Relaxed structures: Pnma PtGe(001) on Pmc21 ScAlN2(100) [wurtzite (11-20)]

4 cells of PtGe(001) on 3 of ScAlN2(100), with [100] along [010]; the film is strained by +2.8% and −0.3% in the plane and −1.1% along its normal. The learned potential PET-MAD placed the film on the substrate, for up to three pairs of terminations. DFT then relaxed up to 6 Å on each side of the interface, with the rest of the substrate held and the rest of the film rigid, and the same atoms of each slab alone.

The interface (36 Al, 32 Ge, 72 N, 32 Pt and 36 Sc atoms), relaxed in r2SCAN+rVV10:
208
Lattice="0 5.9155 0 -14.8017 0 0 0 0 44.8" pbc="T T F"
N -12.884 2.082 7.034
N -7.95 2.082 7.034
N -3.016 2.082 7.034
N -10.417 3.836 7.034
N -5.483 3.836 7.034
N -0.549 3.836 7.034
Al -14.636 2.229 7.343
Al -9.702 2.229 7.343
Al -4.768 2.229 7.343
Al -12.168 3.689 7.343
Al -7.235 3.689 7.343
Al -2.301 3.689 7.343
Sc -12.347 1.004 8.651
Sc -7.413 1.004 8.651
Sc -2.479 1.004 8.651
N -10.203 1.103 8.738
N -5.269 1.103 8.738
N -0.335 1.103 8.738
N -12.669 4.816 8.737
N -7.736 4.816 8.737
N -2.802 4.816 8.737
Sc -9.879 4.914 8.652
Sc -4.945 4.914 8.652
Sc -0.011 4.914 8.652
N -12.831 2.114 10.341
N -7.897 2.114 10.341
N -2.963 2.114 10.341
N -10.364 3.802 10.34
N -5.431 3.802 10.34
N -0.497 3.802 10.34
Al -14.714 2.025 10.392
Al -9.78 2.025 10.392
Al -4.846 2.025 10.392
Al -12.247 3.891 10.391
Al -7.314 3.891 10.391
Al -2.38 3.891 10.391
Sc -12.338 1.038 12.019
Sc -7.404 1.038 12.019
Sc -2.47 1.038 12.019
N -10.176 1.085 12.019
N -5.242 1.085 12.019
N -0.308 1.085 12.019
N -12.643 4.83 12.019
N -7.709 4.83 12.019
N -2.775 4.83 12.019
Sc -9.871 4.878 12.019
Sc -4.937 4.878 12.019
Sc -0.003 4.878 12.019
Al -14.71 2.013 13.68
Al -9.776 2.013 13.68
Al -4.842 2.013 13.68
N -12.831 2.132 13.68
N -7.897 2.132 13.68
N -2.964 2.132 13.68
N -10.364 3.784 13.68
N -5.431 3.784 13.68
N -0.497 3.784 13.68
Al -12.243 3.903 13.68
Al -7.309 3.903 13.68
Al -2.375 3.903 13.68
Sc -12.338 1.038 15.341
Sc -7.404 1.038 15.341
Sc -2.47 1.038 15.341
N -10.176 1.085 15.341
N -5.242 1.085 15.341
N -0.308 1.085 15.341
N -12.643 4.83 15.341
N -7.709 4.83 15.341
N -2.775 4.83 15.341
Sc -9.871 4.878 15.341
Sc -4.937 4.878 15.341
Sc -0.003 4.878 15.341
Al -14.71 2.013 17.002
Al -9.776 2.013 17.002
Al -4.842 2.013 17.002
N -12.831 2.132 17.002
N -7.897 2.132 17.002
N -2.964 2.132 17.002
N -10.364 3.784 17.002
N -5.431 3.784 17.002
N -0.497 3.784 17.002
Al -12.243 3.903 17.002
Al -7.309 3.903 17.002
Al -2.375 3.903 17.002
Sc -12.338 1.038 18.663
Sc -7.404 1.038 18.663
Sc -2.47 1.038 18.663
N -10.176 1.085 18.663
N -5.242 1.085 18.663
N -0.308 1.085 18.663
N -12.643 4.83 18.663
N -7.709 4.83 18.663
N -2.775 4.83 18.663
Sc -9.871 4.878 18.663
Sc -4.937 4.878 18.663
Sc -0.003 4.878 18.663
Al -14.71 2.013 20.324
Al -9.776 2.013 20.324
Al -4.842 2.013 20.324
N -12.831 2.132 20.324
N -7.897 2.132 20.324
N -2.964 2.132 20.324
N -10.364 3.784 20.324
N -5.431 3.784 20.324
N -0.497 3.784 20.324
Al -12.243 3.903 20.324
Al -7.309 3.903 20.324
Al -2.375 3.903 20.324
N -10.227 1.074 21.93
N -5.244 1.051 21.935
N -0.307 1.06 21.934
N -7.775 4.834 21.921
Sc -12.381 1.005 21.99
Sc -7.382 0.999 21.953
Sc -2.481 1.034 22.006
N -12.691 4.796 21.988
N -2.71 4.8 22.036
Sc -9.902 4.887 21.973
Sc -4.883 4.863 21.988
Sc -0.084 4.829 22.091
Al -9.757 1.991 23.54
Al -7.361 3.861 23.49
Al -14.72 1.925 23.582
Al -4.929 2.018 23.587
N -7.889 2.093 23.602
N -10.339 3.753 23.633
N -5.513 3.775 23.566
Al -12.217 3.858 23.597
N -12.829 2.072 23.719
N -3.043 2.064 23.686
Al -2.432 3.824 23.73
N -0.52 3.71 23.873
N -0.558 0.737 24.95
N -10.028 0.985 25.119
N -5.384 1.039 25.141
N -7.683 4.831 25.137
N -3.232 4.738 25.196
N -12.52 4.898 25.174
Sc -9.809 4.863 25.305
Sc -5.398 4.903 25.305
Sc -2.871 0.87 25.359
Sc -12.095 1.065 25.38
Sc -7.572 1.11 25.366
Sc -14.665 4.795 25.612
Ge -0.329 1.993 26.307
Ge -7.655 3.83 26.903
Ge -11.914 4.108 26.914
Ge -3.408 4.03 26.952
Pt -5.572 1.887 27.303
Pt -9.421 1.893 27.356
Pt -13.139 2.122 27.635
Pt -2.247 2.075 27.721
Pt -9.639 4.926 28.13
Pt -5.696 4.871 28.129
Pt -13.495 5.148 28.394
Pt -1.786 5.12 28.373
Ge -7.561 0.79 28.629
Ge -3.931 0.686 28.807
Ge -11.338 0.834 28.771
Ge -0.258 1.07 29.017
Ge -5.735 2.996 29.729
Ge -9.484 3.067 29.752
Ge -2.054 3.249 30.024
Ge -13.212 3.257 29.994
Pt -7.676 5.009 30.46
Pt -4.012 4.944 30.614
Pt -11.32 5.026 30.583
Pt -0.247 5.027 30.727
Pt -7.614 2.084 31.114
Pt -3.951 2.026 31.23
Pt -11.299 2.071 31.196
Pt -0.226 2.033 31.319
Ge -9.453 0.202 31.842
Ge -5.859 0.186 31.85
Ge -13.139 0.2 31.903
Ge -2.157 0.188 31.903
Ge -11.335 3.872 32.935
Ge -7.634 3.872 32.935
Ge -3.934 3.872 32.935
Ge -0.234 3.872 32.935
Pt -13.186 2.016 33.576
Pt -9.486 2.016 33.576
Pt -5.786 2.016 33.576
Pt -2.085 2.016 33.576
Pt -13.187 4.96 34.237
Pt -9.487 4.96 34.237
Pt -5.786 4.96 34.237
Pt -2.086 4.96 34.237
Ge -11.335 0.878 34.853
Ge -7.635 0.878 34.853
Ge -3.934 0.878 34.853
Ge -0.234 0.878 34.853
Ge -13.185 3.177 36.016
Ge -9.484 3.177 36.016
Ge -5.784 3.177 36.016
Ge -2.083 3.177 36.016
Pt -11.339 4.961 36.545
Pt -7.639 4.961 36.545
Pt -3.938 4.961 36.545
Pt -0.238 4.961 36.545
Pt -11.337 1.932 37.121
Pt -7.637 1.932 37.121
Pt -3.936 1.932 37.121
Pt -0.236 1.932 37.121
Ge -13.184 0.24 37.779
Ge -9.483 0.24 37.779
Ge -5.783 0.24 37.779
Ge -2.083 0.24 37.779

The strained slab of Pnma PtGe(001) alone (32 Ge and 32 Pt atoms), relaxed in r2SCAN+rVV10:
64
Lattice="0 5.9155 0 -14.8017 0 0 0 0 24" pbc="T T F"
Ge -7.635 3.74 6.446
Ge -0.235 3.74 6.446
Ge -11.336 3.167 6.537
Ge -3.935 3.167 6.536
Pt -13.516 1.956 7.469
Pt -9.156 1.955 7.469
Pt -6.115 1.956 7.469
Pt -1.755 1.955 7.469
Pt -12.841 4.783 7.815
Pt -9.83 4.782 7.814
Pt -5.44 4.783 7.815
Pt -2.429 4.782 7.814
Ge -7.635 0.095 7.984
Ge -0.234 0.095 7.984
Ge -11.335 0.865 8.386
Ge -3.935 0.865 8.386
Ge -13.217 3.097 9.632
Ge -9.453 3.097 9.632
Ge -5.816 3.097 9.632
Ge -2.053 3.097 9.632
Pt -7.634 4.937 10.25
Pt -0.233 4.938 10.25
Pt -11.335 4.875 10.28
Pt -3.934 4.875 10.28
Pt -11.335 1.933 10.85
Pt -3.934 1.933 10.85
Pt -7.635 1.988 10.941
Pt -0.234 1.988 10.942
Ge -13.188 0.129 11.515
Ge -9.482 0.129 11.515
Ge -5.787 0.129 11.515
Ge -2.081 0.129 11.515
Ge -11.334 3.785 12.598
Ge -7.634 3.785 12.598
Ge -3.933 3.785 12.598
Ge -0.233 3.785 12.598
Pt -13.186 1.929 13.239
Pt -9.485 1.929 13.239
Pt -5.785 1.929 13.239
Pt -2.084 1.929 13.239
Pt -13.187 4.873 13.901
Pt -9.486 4.873 13.901
Pt -5.786 4.873 13.901
Pt -2.085 4.873 13.901
Ge -11.335 0.791 14.517
Ge -7.634 0.791 14.517
Ge -3.934 0.791 14.517
Ge -0.233 0.791 14.517
Ge -13.184 3.09 15.679
Ge -9.483 3.09 15.679
Ge -5.783 3.09 15.679
Ge -2.083 3.09 15.679
Pt -11.338 4.874 16.209
Pt -7.638 4.874 16.209
Pt -3.938 4.874 16.209
Pt -0.237 4.874 16.209
Pt -11.336 1.845 16.785
Pt -7.636 1.845 16.785
Pt -3.936 1.845 16.785
Pt -0.235 1.845 16.785
Ge -13.183 0.153 17.443
Ge -9.483 0.153 17.443
Ge -5.782 0.153 17.443
Ge -2.082 0.153 17.443

The interface (36 Al, 32 Ge, 72 N, 32 Pt and 36 Sc atoms), relaxed in r2SCAN+rVV10:
208
Lattice="0 5.9155 0 -14.8017 0 0 0 0 44.8" pbc="T T F"
Sc -12.368 1.011 7.059
Sc -7.434 1.011 7.059
Sc -2.5 1.011 7.059
Sc -9.901 4.91 7.06
Sc -4.967 4.91 7.06
Sc -0.033 4.91 7.06
N -10.26 0.983 7.195
N -5.326 0.983 7.195
N -0.392 0.983 7.195
N -12.723 4.938 7.195
N -7.79 4.938 7.195
N -2.856 4.938 7.195
Al -14.75 1.985 8.739
Al -9.816 1.985 8.739
Al -4.882 1.985 8.739
N -12.85 2.125 8.697
N -7.916 2.125 8.697
N -2.982 2.125 8.697
N -10.38 3.794 8.697
N -5.446 3.794 8.697
N -0.512 3.794 8.697
Al -12.28 3.933 8.738
Al -7.347 3.933 8.738
Al -2.413 3.933 8.738
Sc -12.347 1.039 10.399
Sc -7.414 1.039 10.399
Sc -2.48 1.039 10.399
N -10.181 1.086 10.425
N -5.247 1.086 10.425
N -0.313 1.086 10.425
N -12.648 4.832 10.426
N -7.714 4.832 10.426
N -2.78 4.832 10.426
Sc -9.878 4.878 10.401
Sc -4.944 4.878 10.401
Sc -0.01 4.878 10.401
Al -14.71 2.013 12.063
Al -9.776 2.013 12.063
Al -4.842 2.013 12.063
N -12.831 2.132 12.063
N -7.897 2.132 12.063
N -2.964 2.132 12.063
N -10.364 3.784 12.063
N -5.431 3.784 12.063
N -0.497 3.784 12.063
Al -12.243 3.903 12.063
Al -7.309 3.903 12.063
Al -2.375 3.903 12.063
Sc -12.338 1.038 13.724
Sc -7.404 1.038 13.724
Sc -2.47 1.038 13.724
N -10.176 1.085 13.724
N -5.242 1.085 13.724
N -0.308 1.085 13.724
N -12.643 4.83 13.724
N -7.709 4.83 13.724
N -2.775 4.83 13.724
Sc -9.871 4.878 13.724
Sc -4.937 4.878 13.724
Sc -0.003 4.878 13.724
Al -14.71 2.013 15.385
Al -9.776 2.013 15.385
Al -4.842 2.013 15.385
N -12.831 2.132 15.385
N -7.897 2.132 15.385
N -2.964 2.132 15.385
N -10.364 3.784 15.385
N -5.431 3.784 15.385
N -0.497 3.784 15.385
Al -12.243 3.903 15.385
Al -7.309 3.903 15.385
Al -2.375 3.903 15.385
Sc -12.338 1.038 17.046
Sc -7.404 1.038 17.046
Sc -2.47 1.038 17.046
N -10.176 1.085 17.046
N -5.242 1.085 17.046
N -0.308 1.085 17.046
N -12.643 4.83 17.046
N -7.709 4.83 17.046
N -2.775 4.83 17.046
Sc -9.871 4.878 17.046
Sc -4.937 4.878 17.046
Sc -0.003 4.878 17.046
Al -14.71 2.013 18.707
Al -9.776 2.013 18.707
Al -4.842 2.013 18.707
N -12.831 2.132 18.707
N -7.897 2.132 18.707
N -2.964 2.132 18.707
N -10.364 3.784 18.707
N -5.431 3.784 18.707
N -0.497 3.784 18.707
Al -12.243 3.903 18.707
Al -7.309 3.903 18.707
Al -2.375 3.903 18.707
Sc -12.338 1.038 20.368
Sc -7.404 1.038 20.368
Sc -2.47 1.038 20.368
N -10.176 1.085 20.368
N -5.242 1.085 20.368
N -0.308 1.085 20.368
N -12.643 4.83 20.368
N -7.709 4.83 20.368
N -2.775 4.83 20.368
Sc -9.871 4.878 20.368
Sc -4.937 4.878 20.368
Sc -0.003 4.878 20.368
Al -14.709 2.031 22.008
Al -9.787 2.022 22.031
Al -4.833 2.023 21.985
N -12.832 2.119 22.02
N -2.943 2.117 22.036
N -5.433 3.792 22.021
N -0.482 3.798 22.03
Al -12.238 3.889 22.01
Al -7.325 3.881 22.035
Al -2.352 3.888 22.016
N -7.9 2.088 22.073
N -10.35 3.808 22.059
Sc -12.4 0.969 23.649
N -5.239 1.078 23.57
N -12.689 4.785 23.64
Sc -7.389 0.979 23.734
Sc -2.429 0.993 23.67
N -10.275 1.112 23.68
N -0.293 1.112 23.69
N -7.742 4.792 23.696
N -2.731 4.79 23.688
Sc -4.896 4.859 23.675
Sc -0.025 4.89 23.726
Sc -9.91 4.921 23.763
Al -4.775 1.907 25.219
Al -9.973 2.164 25.235
Al -14.683 2.081 25.306
N -5.435 3.649 25.265
Al -7.313 3.815 25.32
Al -12.361 3.887 25.3
N -12.797 2.023 25.355
N -8.094 2.087 25.363
N -2.892 2.058 25.387
N -0.428 3.83 25.388
N -10.516 3.902 25.406
Al -2.304 3.899 25.385
Ge -5.141 5.352 26.434
Ge -2.111 1.032 26.843
Ge -12.608 0.894 26.925
Ge -8.247 1.11 26.995
Pt -13.928 4.641 27.191
Pt -10.345 4.651 27.532
Pt -7.261 4.915 27.566
Pt -3.061 4.855 27.588
Pt -14.754 1.644 27.937
Pt -10.53 1.714 27.992
Pt -6.694 2.047 28.571
Pt -3.158 2.149 28.695
Ge -12.293 3.652 28.688
Ge -1.123 3.759 28.702
Ge -5.043 3.827 28.802
Ge -8.736 3.468 28.898
Ge -10.487 5.81 29.761
Ge -14.233 5.897 29.755
Ge -6.798 0.017 29.965
Ge -3.125 0.032 29.959
Pt -12.389 1.841 30.392
Pt -8.845 1.741 30.628
Pt -1.153 1.887 30.619
Pt -4.98 1.885 30.746
Pt -12.366 4.842 31.138
Pt -8.661 4.757 31.24
Pt -4.969 4.778 31.227
Pt -1.23 4.821 31.197
Ge -14.137 2.95 31.854
Ge -6.91 2.918 31.886
Ge -10.622 2.951 31.857
Ge -3.045 2.952 31.869
Ge -12.368 0.697 32.926
Ge -8.668 0.697 32.926
Ge -4.967 0.697 32.926
Ge -1.267 0.697 32.926
Pt -14.22 4.757 33.567
Pt -10.519 4.757 33.567
Pt -6.819 4.757 33.567
Pt -3.118 4.757 33.567
Pt -14.22 1.785 34.229
Pt -10.52 1.785 34.229
Pt -6.82 1.785 34.229
Pt -3.119 1.785 34.229
Ge -12.368 3.619 34.844
Ge -8.668 3.619 34.844
Ge -4.968 3.619 34.844
Ge -1.267 3.619 34.844
Ge -14.218 0.002 36.007
Ge -10.517 0.002 36.007
Ge -6.817 0.002 36.007
Ge -3.116 0.002 36.007
Pt -12.372 1.786 36.537
Pt -8.672 1.786 36.537
Pt -4.971 1.786 36.537
Pt -1.271 1.786 36.537
Pt -12.37 4.672 37.112
Pt -8.67 4.672 37.112
Pt -4.97 4.672 37.112
Pt -1.269 4.672 37.112
Ge -14.217 2.98 37.771
Ge -10.517 2.98 37.771
Ge -6.816 2.98 37.771
Ge -3.116 2.98 37.771
